Relaxed crystal structures

Ba4N2HI (R-3m), relaxed in r2SCAN+rVV10:
{"group": "R-3m", "cell": {"a": 4.089, "c": 45.296}, "sites": [["Ba", "6c", 0, 0, 0.1063], ["Ba", "6c", 0, 0, 0.3748], ["N", "6c", 0, 0, 0.2593], ["H", "3a", 0, 0, 0], ["I", "3b", 0, 0, 0.5]]}

Ba6SnN2Te (P-6m2), relaxed in r2SCAN+rVV10:
{"group": "P-6m2", "cell": {"a": 7.575, "c": 6.648}, "sites": [["Ba", "3j", 0.1572, 0.8428, 0], ["Ba", "3k", 0.8385, 0.1615, 0.5], ["Sn", "1e", "2/3", "1/3", 0], ["Te", "1d", "1/3", "2/3", 0.5], ["N", "2g", 0, 0, 0.253]]}

Ba2SrSbN (Cmcm), relaxed in r2SCAN+rVV10:
{"group": "Cmcm", "cell": {"a": 7.386, "b": 12.941, "c": 6.527}, "sites": [["Ba", "8g", 0.2443, 0.9156, 0.25], ["Sr", "4c", 0, 0.1474, 0.25], ["Sb", "4c", 0, 0.668, 0.25], ["N", "4a", 0, 0, 0]]}

Ra3Ba3Sb2N2 (P-6m2), relaxed in r2SCAN+rVV10:
{"group": "P-6m2", "cell": {"a": 7.646, "c": 6.732}, "sites": [["Ba", "3j", 0.1581, 0.8419, 0], ["Ra", "3k", 0.8368, 0.1632, 0.5], ["Sb", "1e", "2/3", "1/3", 0], ["Sb", "1d", "1/3", "2/3", 0.5], ["N", "2g", 0, 0, 0.2455]]}
